Relaxed structures: Al0.125Ga0.875As/In0.125Ga0.875As0.6875P0.3125 on GaAs(001)

Each layer is strained to the substrate's lattice, and an alloy is one quasirandom cell.

A superlattice of the two layers (Al4As42Ga41In3P6), relaxed in r2SCAN:
96
Lattice="7.9917 0 0 0 7.9917 0 0 0 33.8381" pbc="T T T"
Ga 4.001 0.003 0.732
Al 7.987 0.043 0.689
Ga 7.987 3.956 0.702
Ga 4.004 3.992 0.779
As 1.987 0.01 2.118
As 6.008 0.008 2.128
As 1.982 3.986 2.139
As 6.014 3.985 2.153
Ga 1.988 5.998 3.53
Ga 6.007 5.997 3.536
Ga 1.997 1.994 3.553
Al 5.997 1.99 3.556
As 3.995 5.995 4.936
As 0.001 1.995 4.962
As 3.997 1.998 4.956
As 0.004 5.997 4.956
Ga 0.004 3.997 6.365
Ga 3.995 4.001 6.359
Ga 0.004 7.991 6.366
Ga 3.995 7.988 6.359
As 2 3.999 7.775
As 5.994 3.998 7.772
As 1.998 7.989 7.772
As 5.996 7.99 7.769
Ga 1.996 1.996 9.18
Ga 5.997 1.996 9.18
Ga 1.996 5.996 9.183
Ga 5.998 5.996 9.183
As 0.001 1.992 10.604
As 3.996 1.988 10.583
As 0.003 6 10.603
As 3.995 6.005 10.585
Ga 3.995 0 12.016
Ga 0.002 3.998 12.009
Ga 3.995 3.997 11.967
Al 0 7.989 12.026
As 2.003 0 13.441
As 5.99 0.001 13.438
As 2.025 3.997 13.398
As 5.968 3.992 13.391
Ga 2.025 2.019 14.834
Al 5.97 2.017 14.826
Ga 2.03 5.974 14.836
Ga 5.963 5.97 14.823
As 7.987 2.097 16.18
As 7.987 5.898 16.176
As 4.003 2.004 16.285
As 4.003 5.991 16.3
Ga 4.003 0.011 17.716
Ga 3.998 3.989 17.724
Ga 7.99 4.001 17.689
In 7.979 7.989 17.674
As 1.985 3.998 19.123
As 6.005 3.988 19.14
As 2.072 0.001 19.179
As 5.915 0.012 19.22
Ga 1.964 2.003 20.553
Ga 6.024 2.016 20.612
Ga 2.005 5.992 20.551
Ga 5.982 5.979 20.572
P 0.03 1.993 21.929
As 3.962 2.005 21.955
As 0.008 6.003 21.961
As 3.983 5.993 21.979
Ga 0.018 0.063 23.334
Ga 0.063 3.938 23.3
Ga 3.927 3.989 23.346
Ga 3.973 0.015 23.382
P 6.004 0.092 24.637
As 5.992 3.91 24.618
P 1.995 3.994 24.705
P 1.982 7.989 24.723
Ga 2.006 2.005 26.027
Ga 5.975 1.969 26.056
Ga 1.968 5.978 26.061
In 6.021 6.024 26.1
As 0.004 2.072 27.411
As 3.983 1.987 27.49
P 0.11 5.904 27.494
As 3.892 6.005 27.584
Ga 0.026 4.013 28.885
Ga 3.98 3.968 28.939
In 0.033 7.966 28.918
Ga 3.961 0.029 28.97
As 6.013 3.993 30.314
As 5.918 0.003 30.413
As 1.986 3.968 30.358
As 2.073 0.02 30.481
Ga 1.96 2.026 31.845
Ga 6.032 2.022 31.788
Ga 2.015 5.959 31.782
Ga 5.979 5.969 31.764
As 4.01 2.024 33.19
P 7.979 2.005 33.172
As 4.001 5.966 33.197
As 7.989 5.989 33.162
